Relaxed structures from a DFT study of these cases:
- W on In's site with added H near the interface of amorphous Al2O3 on bixbyite In2O3(001)
- W on In's site near the interface of amorphous Al2O3 on bixbyite In2O3(001)

They can include metastable forms and reference structures, such as a clean host or a free molecule. Learned potentials proposed many of the starting structures, and made any amorphous part.

A periodic cell (Al44HIn47O138W, charge +4), relaxed in r2SCAN:
231
Lattice="10.1571 0 0 0 10.1571 0 0 0 26.5713" pbc="T T T"
O 6.953 1.127 -0.001
O 9.615 3.151 0.016
O 6.566 3.982 0.154
O 1.981 4.58 0.214
O 3.88 9.413 0.345
In 2.662 7.707 0.845
In 0.08 4.969 0.933
In 0.202 9.789 1.029
In 7.892 2.659 1.123
In 2.704 2.803 1.113
In 5.257 5.376 1.093
In 7.564 7.721 1.105
In 5.28 0.532 1.241
O 9.318 1.194 2.149
O 1.16 6.387 2.113
O 4.182 4.019 2.207
O 6.299 9.072 2.192
O 3.96 6.758 2.273
O 1.692 9.117 2.407
O 3.66 1.325 2.523
O 8.783 4.115 2.472
O 6.721 6.285 2.485
O 9.033 8.62 2.491
O 6.509 1.701 2.682
O 1.423 3.563 2.652
In 2.628 5.217 3.224
In 7.826 0.092 3.304
In 9.998 2.668 3.607
In 0.485 7.72 3.574
In 5.445 7.678 3.568
In 4.885 2.694 3.68
In 2.617 0.15 3.88
In 7.776 5.202 3.953
O 3.981 8.729 4.698
O 1.338 1.673 4.812
O 6.402 3.702 4.8
O 9.122 6.757 4.762
O 8.739 1.244 4.947
O 3.625 4.158 4.901
O 1.746 6.334 4.861
O 6.784 9.172 4.948
O 6.296 6.455 5.245
O 1.234 9.056 5.237
O 4.084 1.405 5.273
O 9.196 4.004 5.26
In 5.174 10.01 5.995
In 0.18 0.448 6.14
In 7.729 2.716 6.106
In 7.806 7.728 6.072
In 2.637 2.729 6.167
In 5.183 4.898 6.186
In 0.178 5.562 6.152
In 2.701 7.752 6.16
O 6.526 1.163 7.187
O 1.228 4.033 7.221
O 4.104 6.444 7.225
O 8.952 9.241 7.217
O 8.691 6.427 7.529
O 3.817 9.227 7.535
O 1.628 1.26 7.573
O 6.795 4.03 7.553
O 1.334 6.828 7.612
O 3.989 3.663 7.66
O 9.049 1.615 7.854
O 6.406 9.09 8.24
H 5.637 9.688 8.243
In 2.649 5.24 8.426
W 7.868 0.34 8.469
In 9.957 7.751 8.733
In 0.562 2.743 8.832
In 5.51 2.819 8.824
In 4.749 7.677 8.87
In 2.671 0.162 9.073
In 7.763 5.248 9.073
O 7.064 1.35 9.752
O 6.39 6.792 9.839
O 8.627 9.433 9.77
O 4.13 1.677 9.927
O 9.126 3.701 9.861
O 1.222 8.808 9.859
O 1.724 4.151 10.002
O 3.557 6.338 10.016
O 6.379 4.068 10.316
O 9.158 6.503 10.297
O 3.985 9.128 10.326
O 1.332 1.388 10.358
In 0.139 4.932 11.334
In 7.685 7.745 11.349
In 2.693 2.727 11.391
In 7.809 2.818 11.377
In 5.231 5.606 11.361
In 2.609 7.808 11.352
In 0.202 10.078 11.401
In 5.005 0.46 11.508
O 4.142 4.036 12.192
O 6.289 9.146 12.162
O 9.176 1.427 12.356
O 1.196 6.472 12.362
O 6.372 1.806 12.516
O 9.098 8.792 12.53
O 6.775 6.354 12.646
O 1.343 3.701 12.745
O 8.76 4.202 12.667
O 4.007 6.883 12.7
O 1.714 9.236 12.652
O 3.572 1.341 12.867
In 7.656 0.157 13.42
In 2.691 5.309 13.457
In 4.929 2.78 13.888
In 0.392 7.781 13.864
In 9.999 2.802 13.983
In 5.45 7.721 14.035
In 7.866 5.345 14.242
In 2.496 0.136 14.366
O 3.802 4.265 14.827
O 6.976 8.951 14.825
O 8.905 7.036 14.882
O 4.138 9.104 14.979
O 5.816 1.248 15.115
O 1.055 1.559 15.135
O 6.71 3.584 15.069
O 8.662 1.162 15.155
O 6.061 6.118 15.288
O 2.132 6.378 15.264
O 0.974 9.121 15.323
O 9.342 4.216 15.383
Al 7.243 2.016 15.789
Al 8 8.138 15.958
Al 4.766 0.204 16.066
Al 10.094 0.262 16.117
O 3.334 1.224 16.263
Al 6.047 4.715 16.318
Al 3.12 4.907 16.345
O 1.616 3.94 16.463
Al 1.904 2.154 16.798
Al 0.043 4.77 16.818
Al 1.755 7.188 16.819
O 9.107 9.119 16.937
O 4.644 4.05 17.154
O 0.153 6.5 17.263
O 7.045 7.61 17.324
O 7.506 4.862 17.395
O 7.312 2.1 17.534
O 5.663 9.975 17.49
O 0.605 1.13 17.566
O 3.042 6.162 17.643
O 1.456 8.548 17.94
Al 9.838 8.166 18.347
O 9.793 3.953 18.418
Al 7.491 6.311 18.396
O 2.427 2.833 18.53
Al 8.028 3.453 18.481
Al 5.882 8.416 18.471
Al 4.158 3.22 18.639
Al 6.521 0.865 18.703
O 4.188 8.204 18.898
O 5.965 6.5 19.228
Al 0.737 0.735 19.312
Al 3.817 6.413 19.341
Al 2.589 8.768 19.272
O 4.994 1.799 19.371
O 8.786 6.989 19.423
Al 1.113 3.597 19.52
O 6.838 9.43 19.555
O 9.751 9.529 19.626
O 6.891 3.931 19.712
O 4.22 4.581 19.735
O 2.434 0.284 19.763
O 7.712 1.485 19.985
O 2.197 7.263 20.091
O 0.295 2.189 20.249
Al 5.915 5.292 20.617
O 1.843 4.729 20.67
Al 8.224 9.883 20.653
Al 3.949 1.005 20.779
Al 6.522 2.575 20.929
O 4.402 6.373 21.193
Al 8.51 6.842 21.236
Al 1.553 6.338 21.43
O 3.108 2.425 21.548
Al 3.645 4.214 21.53
O 5.58 1.213 21.727
Al 9.356 2.304 21.691
O 7.269 5.732 21.7
O 5.461 3.935 21.805
O 7.861 8.423 21.787
O 3.742 9.496 21.767
O 10.008 6.184 21.948
O 9.15 0.559 22.037
O 7.817 3.001 22.084
Al 4.015 7.742 22.211
O 0.256 3.406 22.629
O 2.371 7.301 22.733
O 1.473 0.944 22.976
Al 1.937 2.804 22.965
Al 6.926 4.234 23.078
O 2.863 4.451 23.131
Al 2.928 10.147 23.187
Al 6.935 8.318 23.337
Al 10.146 0.044 23.396
Al 9.958 5 23.365
Al 5.72 1.18 23.475
O 5.218 7.76 23.525
O 0.122 8.536 23.931
O 6.882 10.021 24.002
O 4.094 0.914 24.121
O 8.432 4.698 24.131
O 6.189 2.712 24.172
O 6.103 5.378 24.17
O 7.951 7.387 24.416
Al 1.753 7.632 24.442
O 0.884 5.856 24.509
O 2.528 9.273 24.617
O 1.737 3.003 24.747
O 9.48 0.999 24.8
Al 4.871 6.415 24.875
Al 2.448 4.794 25.03
Al 7.501 5.803 25.22
O 3.154 6.774 25.338
Al 7.908 0.325 25.386
Al 9.455 7.761 25.371
Al 0.466 2.159 25.594
Al 5.347 3.223 25.62
O 4.239 4.612 25.632
Al 3.233 0.404 25.73
O 6.063 6.774 26.279
O 0.871 8.046 26.32
O 8.607 9.118 26.324
O 4.254 1.948 26.439
O 8.796 6.324 26.515
O 1.588 1.073 26.567

A periodic cell (Al44HIn47O138W, charge +4), relaxed in r2SCAN:
231
Lattice="10.1571 0 0 0 10.1571 0 0 0 26.5713" pbc="T T T"
O 6.956 1.117 0.002
O 9.618 3.138 0.025
O 6.575 3.973 0.147
O 1.986 4.573 0.214
O 3.884 9.399 0.343
In 2.658 7.697 0.846
In 0.083 4.959 0.938
In 0.199 9.781 1.032
In 7.89 2.652 1.131
In 2.713 2.795 1.116
In 5.259 5.358 1.088
In 7.567 7.714 1.101
In 5.276 0.522 1.246
O 1.156 6.379 2.118
O 9.315 1.188 2.163
O 4.194 4.003 2.218
O 6.298 9.06 2.196
O 3.961 6.738 2.258
O 1.69 9.109 2.398
O 3.655 1.316 2.523
O 8.777 4.115 2.477
O 6.726 6.272 2.472
O 9.028 8.619 2.487
O 1.425 3.554 2.65
O 6.5 1.695 2.679
In 2.63 5.206 3.224
In 7.816 0.09 3.315
In 9.994 2.667 3.606
In 0.478 7.717 3.579
In 5.45 7.652 3.554
In 4.887 2.674 3.703
In 2.595 0.152 3.881
In 7.785 5.224 3.963
O 3.968 8.682 4.663
O 1.303 1.669 4.831
O 6.416 3.681 4.835
O 9.115 6.787 4.785
O 3.631 4.14 4.904
O 1.748 6.324 4.857
O 8.693 1.265 4.968
O 6.799 9.202 4.972
O 9.226 4.03 5.239
O 6.317 6.458 5.235
O 1.243 9.063 5.216
O 4.046 1.359 5.267
In 5.122 9.92 5.975
In 7.804 2.793 6.147
In 7.801 7.751 6.143
In 0.141 0.423 6.153
In 2.619 2.727 6.174
In 5.181 4.913 6.184
In 0.186 5.578 6.159
In 2.692 7.745 6.156
O 1.211 4.029 7.226
O 4.144 6.487 7.214
O 9.118 9.181 7.274
O 5.977 1.195 7.493
O 8.722 6.386 7.531
O 3.758 9.245 7.523
O 1.551 1.274 7.596
O 6.794 4.038 7.568
O 1.363 6.814 7.612
O 3.965 3.711 7.662
O 8.733 1.526 7.775
O 6.62 8.964 7.928
H 5.321 0.728 8.042
In 2.669 5.274 8.439
W 7.751 0.134 8.551
In 10.001 7.736 8.735
In 0.532 2.744 8.831
In 4.825 7.8 8.816
In 5.459 2.927 8.89
In 2.638 0.18 9.091
In 7.768 5.276 9.08
O 6.954 1.176 9.826
O 9.107 3.672 9.84
O 6.412 6.852 9.837
O 8.669 9.399 9.831
O 4.083 1.733 9.95
O 1.247 8.811 9.868
O 1.717 4.166 9.995
O 3.619 6.402 9.98
O 6.399 4.103 10.346
O 9.167 6.498 10.297
O 4.022 9.18 10.305
O 1.303 1.407 10.371
In 0.153 4.944 11.332
In 2.645 7.829 11.334
In 2.684 2.753 11.404
In 7.821 2.794 11.365
In 5.22 5.658 11.357
In 7.711 7.74 11.387
In 0.227 10.069 11.433
In 5.031 0.495 11.499
O 4.138 4.081 12.21
O 6.297 9.158 12.178
O 1.22 6.49 12.3
O 9.184 1.427 12.365
O 6.384 1.832 12.533
O 8.763 4.207 12.65
O 9.12 8.786 12.555
O 1.764 9.253 12.637
O 6.771 6.36 12.655
O 4.016 6.911 12.713
O 1.352 3.732 12.764
O 3.582 1.379 12.877
In 7.676 0.155 13.421
In 2.675 5.363 13.492
In 4.931 2.824 13.877
In 0.442 7.758 13.899
In 9.992 2.826 13.973
In 5.447 7.751 14.049
In 7.875 5.363 14.232
In 2.479 0.175 14.361
O 6.963 8.987 14.848
O 3.818 4.341 14.863
O 8.892 7.052 14.882
O 4.118 9.125 14.991
O 5.786 1.289 15.125
O 6.717 3.606 15.065
O 1.923 6.593 15.104
O 8.646 1.19 15.157
O 1.053 1.64 15.155
O 0.886 9.257 15.242
O 6.07 6.137 15.301
O 9.344 4.233 15.383
Al 7.225 2.032 15.786
Al 8.001 8.153 15.953
Al 4.752 0.227 16.065
Al 10.053 0.307 16.113
O 3.323 1.245 16.281
Al 6.08 4.731 16.32
O 1.627 3.97 16.47
Al 3.215 4.748 16.46
Al 1.879 2.154 16.794
Al 0.035 4.773 16.822
Al 1.763 7.149 16.786
O 9.103 9.128 16.945
O 4.716 3.977 17.187
O 0.165 6.489 17.286
O 7.046 7.614 17.32
O 7.529 4.867 17.404
O 7.323 2.101 17.534
O 5.667 9.992 17.481
O 0.59 1.14 17.577
O 3.091 6.147 17.551
O 1.477 8.534 17.884
Al 9.854 8.158 18.326
O 9.804 3.942 18.421
Al 7.493 6.321 18.394
Al 5.888 8.434 18.44
O 2.444 2.845 18.518
Al 8.038 3.451 18.483
Al 6.544 0.858 18.699
Al 4.185 3.174 18.677
O 4.199 8.194 18.862
O 5.95 6.467 19.205
Al 2.596 8.753 19.227
Al 0.744 0.722 19.315
Al 3.865 6.41 19.322
O 5.011 1.763 19.39
O 8.786 6.989 19.419
Al 1.121 3.586 19.524
O 6.85 9.417 19.542
O 9.774 9.507 19.624
O 2.445 0.263 19.746
O 6.887 3.903 19.71
O 4.22 4.569 19.73
O 7.728 1.466 19.989
O 2.215 7.236 20.04
O 0.311 2.176 20.252
Al 5.925 5.272 20.614
Al 8.238 9.865 20.648
O 1.851 4.715 20.674
Al 3.962 0.977 20.79
Al 6.533 2.552 20.935
O 4.419 6.371 21.181
Al 8.518 6.834 21.23
Al 1.561 6.336 21.401
O 3.116 2.408 21.54
Al 3.649 4.198 21.53
O 5.592 1.194 21.737
Al 9.367 2.289 21.691
O 7.28 5.718 21.686
O 5.467 3.92 21.802
O 7.865 8.412 21.784
O 3.75 9.484 21.767
O 10.019 6.177 21.931
O 9.162 0.543 22.033
O 7.827 2.987 22.084
Al 4.027 7.73 22.208
O 0.266 3.396 22.623
O 2.375 7.294 22.709
O 1.482 0.932 22.977
Al 1.945 2.79 22.968
Al 6.934 4.219 23.08
O 2.879 4.43 23.134
Al 2.934 10.133 23.189
Al 6.944 8.308 23.338
Al 10.154 0.033 23.398
Al 9.968 4.993 23.353
Al 5.727 1.165 23.483
O 5.226 7.75 23.522
O 0.128 8.524 23.926
O 6.89 10.009 24.006
O 4.098 0.902 24.122
O 8.442 4.69 24.122
O 6.196 2.7 24.172
O 6.11 5.367 24.163
O 7.96 7.375 24.412
Al 1.758 7.614 24.429
O 0.893 5.846 24.496
O 2.535 9.254 24.613
O 1.738 2.995 24.747
O 9.485 0.991 24.797
Al 4.88 6.402 24.872
Al 2.455 4.786 25.03
Al 7.509 5.792 25.218
O 3.159 6.754 25.32
Al 7.914 0.318 25.389
Al 9.463 7.75 25.369
Al 0.47 2.151 25.597
Al 5.353 3.208 25.622
O 4.247 4.599 25.635
Al 3.234 0.39 25.732
O 6.07 6.761 26.274
O 0.877 8.032 26.314
O 8.614 9.109 26.32
O 4.257 1.936 26.438
O 8.803 6.313 26.512
O 1.59 1.06 26.565

A periodic cell (Al44HIn47O138W), relaxed in r2SCAN:
231
Lattice="10.1571 0 0 0 10.1571 0 0 0 26.5713" pbc="T T T"
O 6.502 4.031 0.1
O 1.958 4.516 0.242
O 3.875 9.466 0.333
In 2.672 7.761 0.927
In 7.873 2.689 1.103
In 0.084 4.956 1.06
In 7.601 7.746 1.127
In 0.209 9.826 1.052
In 5.285 0.566 1.239
In 2.702 2.787 1.214
In 5.341 5.425 1.229
O 9.31 1.234 2.092
O 1.198 6.431 2.118
O 6.306 9.089 2.117
O 4.201 4.026 2.21
O 4.001 6.785 2.304
O 1.713 9.161 2.404
O 3.654 1.333 2.534
O 8.742 4.122 2.469
O 6.789 6.323 2.502
O 9.068 8.653 2.456
O 6.503 1.737 2.614
O 1.37 3.625 2.663
In 7.82 0.116 3.306
In 2.656 5.239 3.293
In 5.499 7.743 3.631
In 0.484 7.751 3.626
In 4.905 2.675 3.744
In 9.978 2.662 3.665
In 2.642 0.154 3.974
In 7.78 5.197 4.035
O 3.985 8.726 4.731
O 1.335 1.683 4.829
O 6.434 3.65 4.835
O 9.114 6.784 4.775
O 6.776 9.179 4.835
O 8.73 1.25 4.893
O 3.647 4.136 4.897
O 1.737 6.349 4.865
O 6.313 6.426 5.21
O 1.209 9.083 5.238
O 4.1 1.346 5.281
O 9.201 4 5.26
In 7.773 7.745 6.135
In 5.213 9.955 6.149
In 0.133 0.471 6.221
In 2.669 2.704 6.217
In 7.768 2.68 6.221
In 5.208 4.898 6.224
In 0.178 5.557 6.19
In 2.692 7.764 6.2
O 1.246 4.027 7.217
O 4.137 6.46 7.209
O 6.383 1.234 7.251
O 9.043 9.201 7.298
O 6.808 4.097 7.548
O 8.748 6.369 7.522
O 3.7 9.222 7.545
O 1.645 1.279 7.586
O 1.365 6.814 7.633
O 6.574 8.775 7.597
O 8.964 1.565 7.733
O 4.024 3.651 7.671
In 2.701 5.241 8.434
W 7.653 0.124 8.476
In 9.975 7.741 8.721
In 0.462 2.712 8.779
In 5.59 2.758 8.801
In 4.872 7.835 8.77
In 2.668 0.187 9.087
In 7.761 5.282 9.069
H 6.15 9.974 9.242
O 7.259 1.556 9.699
O 6.413 6.866 9.835
O 9.148 3.77 9.86
O 1.187 8.825 9.906
O 8.446 9.367 9.851
O 4.122 1.715 9.96
O 1.735 4.146 9.993
O 3.621 6.407 9.97
O 6.378 4.113 10.32
O 9.175 6.535 10.328
O 3.976 9.147 10.348
O 1.291 1.406 10.365
In 2.706 2.729 11.345
In 7.827 2.817 11.32
In 0.164 4.938 11.293
In 5.221 5.636 11.284
In 2.614 7.806 11.301
In 7.688 7.766 11.332
In 5.056 0.47 11.439
In 0.18 10.091 11.389
O 4.158 4.047 12.192
O 6.263 9.134 12.238
O 9.183 1.425 12.409
O 1.212 6.462 12.367
O 6.402 1.802 12.534
O 6.77 6.362 12.638
O 9.082 8.815 12.575
O 8.787 4.186 12.66
O 4.005 6.897 12.697
O 1.679 9.216 12.695
O 1.375 3.683 12.764
O 3.602 1.319 12.883
In 7.652 0.163 13.429
In 2.731 5.294 13.408
In 0.375 7.779 13.809
In 4.937 2.767 13.851
In 10.024 2.776 13.948
In 5.486 7.739 13.97
In 7.872 5.336 14.182
In 2.555 0.077 14.332
O 3.831 4.269 14.83
O 8.905 7.028 14.875
O 6.974 8.973 14.877
O 4.154 9.048 15.031
O 1.064 1.437 15.113
O 6.719 3.575 15.082
O 8.681 1.129 15.212
O 5.817 1.24 15.168
O 6.1 6.153 15.283
O 2.146 6.305 15.265
O 9.337 4.19 15.363
O 1.092 8.926 15.46
Al 7.257 2.006 15.792
Al 7.992 8.108 15.965
Al 4.792 0.155 16.093
Al 10.128 0.196 16.115
O 3.359 1.185 16.284
Al 6.026 4.736 16.27
Al 3.064 4.942 16.3
O 1.605 3.885 16.431
Al 0.061 4.787 16.749
Al 1.683 7.318 16.681
Al 1.921 2.104 16.75
O 9.129 9.083 16.946
O 4.634 4.088 17.134
O 0.119 6.521 17.209
O 7.468 4.875 17.395
O 7.063 7.612 17.364
O 0.63 1.091 17.551
O 7.3 2.068 17.554
O 5.599 9.905 17.577
O 2.872 6.137 17.652
O 1.464 8.519 18.031
O 9.768 3.944 18.337
Al 8.003 3.472 18.423
Al 7.584 6.321 18.403
Al 9.866 8.137 18.371
O 2.45 2.782 18.483
Al 4.171 3.2 18.572
Al 5.858 8.305 18.579
Al 6.52 0.816 18.72
O 4.147 8.025 18.985
Al 0.755 0.704 19.287
O 5.013 1.811 19.381
Al 1.096 3.585 19.379
Al 3.413 6.252 19.398
O 6.188 6.586 19.386
Al 2.594 8.722 19.366
O 8.893 6.952 19.451
O 6.817 9.407 19.607
O 9.743 9.53 19.624
O 6.924 3.909 19.718
O 4.282 4.57 19.663
O 2.456 0.274 19.773
O 7.721 1.449 20.03
O 0.301 2.187 20.181
O 1.88 4.846 20.309
O 2.111 7.308 20.286
Al 5.942 5.311 20.598
Al 8.235 9.833 20.667
Al 3.94 1.013 20.775
Al 6.492 2.565 20.914
O 4.302 6.279 21.209
Al 8.569 6.783 21.257
Al 3.681 4.242 21.423
O 3.106 2.474 21.515
Al 9.272 2.269 21.575
Al 1.662 6.165 21.639
O 5.547 1.218 21.73
O 7.309 5.677 21.728
O 5.447 3.943 21.785
O 7.9 8.37 21.798
O 3.742 9.497 21.766
O 9.165 0.539 22.02
O 10.052 6.116 21.999
O 7.764 2.952 22.098
Al 3.996 7.725 22.198
O 0.16 3.392 22.511
O 2.524 4.676 22.733
Al 1.839 2.854 22.822
O 2.398 7.357 22.848
O 1.491 0.969 22.931
Al 6.935 4.232 23.081
Al 2.934 10.153 23.194
Al 6.948 8.289 23.342
Al 0.007 0.073 23.396
Al 9.95 4.955 23.401
Al 5.737 1.18 23.475
O 5.223 7.744 23.489
O 0.11 8.567 23.94
O 6.908 10.017 23.975
O 4.112 0.918 24.112
O 6.169 2.727 24.154
O 8.428 4.661 24.164
O 6.121 5.392 24.152
O 7.954 7.362 24.426
Al 1.754 7.704 24.529
O 1.675 3.134 24.6
O 0.851 5.873 24.551
O 2.495 9.351 24.647
O 9.498 1.052 24.775
Al 4.835 6.36 24.881
Al 2.341 4.867 25.123
O 4.125 4.586 25.321
Al 7.485 5.782 25.26
Al 7.932 0.349 25.369
O 3.137 6.806 25.419
Al 9.451 7.76 25.382
Al 0.477 2.245 25.568
Al 5.28 3.265 25.57
Al 3.234 0.47 25.741
O 6.026 6.736 26.273
O 0.881 8.067 26.308
O 8.616 9.141 26.294
O 4.231 2.003 26.422
O 1.599 1.163 26.518
O 6.946 1.171 26.508
O 9.595 3.216 26.548
O 8.794 6.331 26.532

A periodic cell (Al44HIn47O138W, charge +3, net moment 1 μB), relaxed in r2SCAN:
231
Lattice="10.1571 0 0 0 10.1571 0 0 0 26.5713" pbc="T T T"
O 1.592 1.06 0.004
O 9.611 3.14 0.019
O 6.572 3.97 0.158
O 1.98 4.545 0.214
O 3.884 9.398 0.355
In 2.661 7.692 0.872
In 0.089 4.942 0.967
In 7.894 2.646 1.143
In 2.714 2.783 1.149
In 5.274 5.361 1.12
In 7.579 7.706 1.119
In 0.205 9.775 1.052
In 5.283 0.517 1.261
O 1.177 6.374 2.121
O 9.32 1.183 2.154
O 4.198 3.992 2.225
O 6.31 9.057 2.186
O 3.976 6.739 2.283
O 1.705 9.099 2.406
O 8.786 4.104 2.485
O 6.739 6.269 2.486
O 9.043 8.613 2.491
O 3.672 1.303 2.571
O 6.512 1.692 2.675
O 1.417 3.556 2.659
In 7.824 0.087 3.336
In 2.643 5.197 3.255
In 10.003 2.646 3.636
In 0.484 7.702 3.593
In 5.473 7.67 3.587
In 4.909 2.671 3.725
In 2.627 0.112 3.918
In 7.785 5.199 3.984
O 3.977 8.682 4.71
O 1.359 1.647 4.828
O 6.431 3.685 4.834
O 9.119 6.759 4.775
O 8.742 1.255 4.949
O 3.646 4.125 4.914
O 1.74 6.306 4.869
O 6.785 9.167 4.938
O 6.317 6.457 5.241
O 1.239 9.049 5.214
O 9.229 4.004 5.255
O 4.161 1.366 5.371
In 7.816 7.746 6.129
In 5.156 9.815 6.125
In 0.158 0.425 6.171
In 2.632 2.715 6.198
In 7.805 2.759 6.192
In 5.204 4.915 6.215
In 0.171 5.56 6.189
In 2.666 7.722 6.185
H 5.421 1.839 6.444
O 6.142 1.508 7.046
O 1.22 4.014 7.229
O 4.134 6.467 7.224
O 9.107 9.158 7.225
O 8.717 6.391 7.528
O 3.666 9.189 7.539
O 1.587 1.267 7.588
O 6.796 4.116 7.57
O 1.345 6.79 7.636
O 3.99 3.673 7.667
O 8.872 1.564 7.821
O 6.485 9.06 7.855
W 7.76 0.149 8.462
In 2.674 5.244 8.451
In 9.978 7.755 8.745
In 0.492 2.719 8.819
In 4.805 7.807 8.827
In 5.504 2.826 8.863
In 2.647 0.19 9.102
In 7.747 5.287 9.084
O 6.855 1.284 9.704
O 9.095 3.694 9.848
O 6.401 6.872 9.823
O 8.635 9.33 9.785
O 1.26 8.805 9.879
O 4.026 1.749 9.964
O 1.695 4.152 9.993
O 3.608 6.394 9.987
O 6.367 4.108 10.337
O 9.153 6.492 10.307
O 4.018 9.177 10.321
O 1.264 1.4 10.367
In 7.795 2.778 11.314
In 0.13 4.937 11.322
In 5.216 5.649 11.342
In 2.633 7.831 11.332
In 7.697 7.775 11.341
In 5.048 0.518 11.445
In 2.661 2.744 11.394
In 0.188 10.05 11.393
O 4.117 4.081 12.213
O 6.279 9.169 12.18
O 9.161 1.418 12.349
O 1.208 6.48 12.305
O 6.377 1.834 12.527
O 8.738 4.184 12.646
O 6.768 6.384 12.636
O 9.103 8.784 12.56
O 1.724 9.245 12.645
O 4.006 6.91 12.708
O 1.336 3.723 12.765
O 3.579 1.371 12.874
In 7.664 0.159 13.408
In 2.672 5.351 13.47
In 4.919 2.818 13.858
In 0.435 7.76 13.885
In 9.969 2.815 13.954
In 5.45 7.765 14.012
In 7.867 5.367 14.203
In 2.477 0.166 14.341
O 6.956 8.995 14.846
O 3.825 4.351 14.859
O 8.891 7.048 14.884
O 4.113 9.121 14.992
O 5.778 1.295 15.127
O 1.04 1.62 15.144
O 6.707 3.609 15.059
O 1.926 6.554 15.117
O 8.641 1.186 15.158
O 6.074 6.154 15.288
O 0.918 9.215 15.284
O 9.334 4.229 15.378
Al 7.221 2.037 15.78
Al 7.988 8.149 15.944
Al 4.743 0.229 16.058
Al 10.058 0.296 16.105
O 3.317 1.248 16.285
Al 6.057 4.74 16.294
Al 3.192 4.789 16.434
O 1.622 3.969 16.468
Al 1.872 2.155 16.781
Al 0.034 4.784 16.803
Al 1.746 7.184 16.769
O 9.093 9.126 16.94
O 4.694 4.005 17.183
O 0.156 6.501 17.282
O 7.033 7.625 17.321
O 7.503 4.877 17.395
O 7.316 2.106 17.534
O 5.652 10.001 17.484
O 0.583 1.139 17.571
O 3.072 6.17 17.556
O 1.462 8.542 17.906
Al 9.84 8.159 18.323
O 9.792 3.955 18.408
Al 7.474 6.327 18.388
Al 5.873 8.444 18.437
O 2.428 2.842 18.52
Al 8.024 3.471 18.462
Al 6.535 0.865 18.698
Al 4.168 3.183 18.662
O 4.188 8.202 18.874
O 5.936 6.471 19.206
Al 2.585 8.755 19.242
Al 0.733 0.724 19.307
Al 3.853 6.413 19.319
O 5.002 1.777 19.392
O 8.771 6.989 19.418
Al 1.105 3.591 19.513
O 6.837 9.42 19.543
O 9.758 9.511 19.623
O 6.886 3.906 19.709
O 4.208 4.571 19.729
O 2.433 0.266 19.757
O 7.714 1.461 19.999
O 2.209 7.239 20.057
O 0.294 2.179 20.243
Al 5.916 5.273 20.612
Al 8.226 9.866 20.65
O 1.836 4.715 20.668
Al 3.951 0.981 20.791
Al 6.521 2.554 20.932
O 4.41 6.369 21.185
Al 8.509 6.833 21.23
Al 1.557 6.332 21.413
O 3.107 2.409 21.54
Al 3.639 4.199 21.526
O 5.58 1.197 21.742
Al 9.352 2.288 21.685
O 7.272 5.717 21.685
O 5.458 3.922 21.799
O 7.857 8.411 21.787
O 3.745 9.483 21.773
O 10.011 6.178 21.936
O 9.157 0.542 22.036
O 7.814 2.986 22.086
Al 4.021 7.727 22.217
O 0.254 3.393 22.618
O 2.37 7.293 22.722
O 1.48 0.927 22.973
Al 1.933 2.789 22.962
Al 6.926 4.218 23.084
O 2.864 4.432 23.126
Al 2.933 10.132 23.198
Al 6.938 8.306 23.346
Al 10.151 0.032 23.401
Al 9.963 4.99 23.358
Al 5.724 1.167 23.489
O 5.221 7.749 23.529
O 0.126 8.524 23.932
O 6.89 10.01 24.008
O 4.098 0.9 24.132
O 8.436 4.69 24.124
O 6.185 2.705 24.176
O 6.111 5.372 24.163
O 7.958 7.375 24.418
Al 1.757 7.614 24.448
O 0.893 5.839 24.499
O 2.534 9.256 24.622
O 1.732 2.986 24.739
O 9.486 0.99 24.801
Al 4.874 6.387 24.889
Al 2.45 4.774 25.036
Al 7.507 5.791 25.226
O 3.156 6.752 25.335
Al 7.916 0.316 25.396
Al 9.461 7.75 25.38
Al 0.471 2.149 25.608
Al 5.351 3.202 25.638
O 4.244 4.593 25.626
Al 3.234 0.389 25.745
O 6.07 6.75 26.282
O 0.881 8.028 26.317
O 8.615 9.108 26.327
O 4.252 1.932 26.456
O 8.806 6.31 26.516
O 6.949 1.126 26.564
